Relaxed structures: P-6m2 WC(10-11) on P-3m1 CaCd2P2(0001)

6 cells of WC(10-11) on 4 of CaCd2P2(0001), with [10-1-2] along [1-100]; the film is strained by −1.8% and −2.2% in the plane and +1.2% along its normal. The learned potential PET-MAD placed the film on the substrate, for up to three pairs of terminations. DFT then relaxed up to 6 Å on each side of the interface, with the rest of the substrate held and the rest of the film rigid, and the same atoms of each slab alone.

The interface (42 C, 16 Ca, 32 Cd, 32 P and 42 W atoms), relaxed in r2SCAN+rVV10:
164
Lattice="0 7.4086 0 -8.5548 0 0 0 0 53.76" pbc="T T F"
Cd -6.419 1.237 7.153
Cd -2.141 1.237 7.153
Cd -4.28 4.941 7.153
Cd -0.003 4.941 7.153
P -4.281 2.471 7.692
P -0.004 2.471 7.692
P -6.42 6.176 7.692
P -2.143 6.176 7.692
Ca -4.277 0.002 9.476
Ca 0 0.002 9.476
Ca -6.416 3.706 9.476
Ca -2.138 3.706 9.476
P -6.416 1.235 11.134
P -2.139 1.235 11.134
P -4.277 4.939 11.134
P 0 4.939 11.134
Cd -4.277 2.47 11.971
Cd 0 2.47 11.971
Cd -6.416 6.174 11.971
Cd -2.139 6.174 11.971
Cd -6.416 1.235 13.902
Cd -2.139 1.235 13.902
Cd -4.277 4.939 13.902
Cd 0 4.939 13.902
P -4.277 2.47 14.761
P 0 2.47 14.761
P -6.416 6.174 14.761
P -2.139 6.174 14.761
Ca -4.277 0 16.442
Ca 0 0 16.442
Ca -6.416 3.704 16.442
Ca -2.139 3.704 16.442
P -6.416 1.235 18.122
P -2.139 1.235 18.122
P -4.277 4.939 18.122
P 0 4.939 18.122
Cd -4.277 2.47 18.981
Cd 0 2.47 18.981
Cd -6.416 6.174 18.981
Cd -2.139 6.174 18.981
Cd -6.416 1.235 20.913
Cd -2.139 1.235 20.913
Cd -4.277 4.939 20.913
Cd 0 4.939 20.913
P -4.277 2.47 21.772
P 0 2.47 21.772
P -6.416 6.174 21.772
P -2.139 6.174 21.772
Ca -4.277 0 23.453
Ca 0 0 23.453
Ca -6.416 3.704 23.453
Ca -2.139 3.704 23.453
P -6.416 1.235 25.133
P -2.139 1.235 25.133
P -4.277 4.939 25.133
P 0 4.939 25.133
Cd -4.277 2.47 25.992
Cd 0 2.47 25.992
Cd -6.416 6.174 25.992
Cd -2.139 6.174 25.992
Cd -6.416 1.235 27.924
Cd -2.139 1.235 27.924
Cd -4.277 4.939 27.924
Cd 0 4.939 27.924
P -0.025 2.466 28.75
P -6.391 6.17 28.75
P -4.261 2.462 28.799
P -2.155 6.166 28.8
Ca -6.445 3.67 30.299
Ca -8.526 7.374 30.3
Ca -4.211 0.021 30.579
Ca -2.203 3.725 30.58
P -6.53 1.191 31.906
P -8.438 4.896 31.911
P -2.329 1.384 32.637
P -4.084 5.087 32.637
Cd -8.446 2.581 32.904
Cd -4.742 2.661 32.884
Cd -6.519 6.288 32.904
Cd -1.673 6.367 32.884
W -6.758 1.155 34.89
W -8.204 4.859 34.89
W -3.896 1.062 34.99
W -1.074 1.102 34.958
W -5.334 4.807 34.957
W -2.512 4.765 34.991
C -6.769 3.265 35.238
C -8.193 6.969 35.237
C -3.918 3.183 35.287
C -1.067 3.253 35.261
C -2.489 6.887 35.287
C -5.34 6.957 35.262
W -5.35 2.745 36.815
W -2.487 2.736 36.832
W -8.191 2.757 36.798
W -3.921 6.441 36.831
W -1.058 6.449 36.815
W -6.771 6.461 36.799
C -3.912 1.148 37.133
C -6.773 1.164 37.104
C -1.062 1.155 37.13
C -8.189 4.868 37.105
C -5.345 4.859 37.13
C -2.495 4.852 37.133
W -8.191 0.668 38.717
W -5.348 0.668 38.723
W -2.489 0.668 38.728
W -6.772 4.372 38.717
W -3.919 4.372 38.728
W -1.059 4.372 38.723
C -8.195 2.793 39.022
C -5.345 2.791 39.025
C -2.49 2.793 39.031
C -6.767 6.497 39.022
C -3.917 6.497 39.031
C -1.063 6.495 39.025
W -6.768 2.297 40.617
W -3.917 2.297 40.617
W -1.065 2.297 40.617
W -8.194 6.001 40.617
W -5.343 6.001 40.617
W -2.491 6.001 40.617
C -8.194 0.714 40.933
C -5.343 0.714 40.933
C -2.491 0.714 40.933
C -6.769 4.419 40.933
C -3.917 4.419 40.933
C -1.065 4.419 40.933
W -6.768 0.215 42.529
W -3.917 0.215 42.529
W -1.065 0.215 42.529
W -8.194 3.92 42.529
W -5.342 3.92 42.529
W -2.491 3.92 42.529
C -6.769 2.339 42.839
C -3.918 2.339 42.839
C -1.066 2.339 42.839
C -8.195 6.044 42.839
C -5.344 6.044 42.839
C -2.492 6.044 42.839
W -8.195 1.841 44.453
W -5.343 1.841 44.453
W -2.491 1.841 44.453
W -6.769 5.545 44.453
W -3.917 5.545 44.453
W -1.066 5.545 44.453
C -6.769 0.253 44.752
C -3.917 0.253 44.752
C -1.066 0.253 44.752
C -8.195 3.957 44.752
C -5.343 3.957 44.752
C -2.492 3.957 44.752
W -6.766 3.443 46.331
W -3.915 3.443 46.331
W -1.063 3.443 46.331
W -8.192 7.148 46.331
W -5.34 7.148 46.331
W -2.489 7.148 46.331
C -8.197 1.902 46.624
C -5.345 1.902 46.624
C -2.493 1.902 46.624
C -6.771 5.607 46.624
C -3.919 5.607 46.624
C -1.068 5.607 46.624

The strained slab of P-6m2 WC(10-11) alone (42 C and 42 W atoms), relaxed in r2SCAN+rVV10:
84
Lattice="0 7.4086 0 -8.5548 0 0 0 0 25.6" pbc="T T F"
W -6.768 1.071 6.98
W -3.916 1.071 6.98
W -1.064 1.071 6.98
W -8.193 4.775 6.98
W -5.342 4.775 6.98
W -2.49 4.775 6.98
C -6.768 3.187 7.231
C -3.916 3.187 7.231
C -1.064 3.187 7.231
C -8.193 6.891 7.231
C -5.342 6.891 7.231
C -2.49 6.891 7.231
W -8.193 2.706 8.825
W -5.342 2.706 8.825
W -2.49 2.706 8.825
W -6.768 6.411 8.825
W -3.916 6.411 8.825
W -1.064 6.411 8.825
C -6.768 1.119 9.1
C -3.916 1.119 9.1
C -1.064 1.119 9.1
C -8.193 4.824 9.1
C -5.342 4.824 9.1
C -2.49 4.824 9.1
W -8.193 0.625 10.716
W -5.342 0.625 10.716
W -2.49 0.625 10.716
W -6.768 4.33 10.716
W -3.916 4.33 10.716
W -1.064 4.33 10.716
C -8.193 2.75 11.022
C -5.342 2.75 11.022
C -2.49 2.75 11.022
C -6.768 6.455 11.023
C -3.916 6.455 11.022
C -1.064 6.454 11.022
W -6.768 2.255 12.613
W -3.916 2.255 12.613
W -1.064 2.255 12.613
W -8.193 5.959 12.613
W -5.342 5.959 12.613
W -2.49 5.959 12.613
C -8.194 0.672 12.929
C -5.342 0.672 12.929
C -2.49 0.672 12.929
C -6.768 4.377 12.929
C -3.916 4.377 12.929
C -1.065 4.377 12.929
W -6.767 0.173 14.525
W -3.916 0.173 14.525
W -1.064 0.173 14.525
W -8.193 3.878 14.525
W -5.342 3.878 14.525
W -2.49 3.878 14.525
C -6.769 2.297 14.834
C -3.917 2.297 14.834
C -1.065 2.297 14.834
C -8.194 6.002 14.834
C -5.343 6.002 14.834
C -2.491 6.002 14.834
W -8.194 1.799 16.449
W -5.342 1.799 16.449
W -2.491 1.799 16.449
W -6.768 5.504 16.449
W -3.917 5.504 16.449
W -1.065 5.504 16.449
C -6.768 0.211 16.748
C -3.917 0.211 16.748
C -1.065 0.211 16.748
C -8.194 3.915 16.748
C -5.343 3.915 16.748
C -2.491 3.915 16.748
W -6.765 3.401 18.327
W -3.914 3.401 18.327
W -1.062 3.401 18.327
W -8.191 7.106 18.327
W -5.34 7.106 18.327
W -2.488 7.106 18.327
C -8.196 1.86 18.619
C -5.344 1.86 18.619
C -2.493 1.86 18.619
C -6.77 5.565 18.619
C -3.918 5.565 18.619
C -1.067 5.565 18.619
